Relaxed structures: Fm-3m ZrN(100) on Fm-3m ZrC(100)

1 cell of ZrN(100) on 1 of ZrC(100), with [01-1] along [011]; the film is strained by +2.7% and +2.7% in the plane and −0.7% along its normal. The learned potential PET-MAD placed the film on the substrate, for up to three pairs of terminations. DFT then relaxed up to 6 Å on each side of the interface, with the rest of the substrate held and the rest of the film rigid, and the same atoms of each slab alone.

The interface (5 C, 6 N and 11 Zr atoms), relaxed in r2SCAN+rVV10:
22
Lattice="3.3272 0 0 0 3.3272 0 0 0 38.4" pbc="T T F"
C 1.662 1.66 7.637
Zr 3.324 3.326 7.713
Zr 1.662 1.665 10.005
C 3.324 3.325 9.967
Zr 0 0 12.326
C 1.664 1.664 12.326
C 0 0 14.698
Zr 1.664 1.664 14.662
Zr 0.001 0 16.997
C 1.664 1.663 17.066
Zr 1.665 1.663 19.322
N 0.001 3.327 19.352
N 1.665 1.663 21.602
Zr 0.001 3.327 21.643
Zr 1.665 1.663 23.881
N 0.002 3.327 23.881
N 1.665 1.663 26.154
Zr 0.002 3.327 26.154
Zr 1.666 1.663 28.412
N 0.004 3.326 28.449
Zr 0.003 0 30.578
N 1.67 1.664 30.753

The strained slab of Fm-3m ZrN(100) alone (6 N and 6 Zr atoms), relaxed in r2SCAN+rVV10:
12
Lattice="3.3272 0 0 0 3.3272 0 0 0 25.6" pbc="T T F"
N 0.007 3.325 7.122
Zr 1.671 1.661 7.262
N 1.671 1.661 9.368
Zr 0.007 3.325 9.444
Zr 1.671 1.661 11.663
N 0.007 3.325 11.663
N 1.671 1.661 13.937
Zr 0.007 3.325 13.937
Zr 1.671 1.661 16.195
N 0.01 3.324 16.231
Zr 0.009 3.325 18.361
N 1.676 1.662 18.535
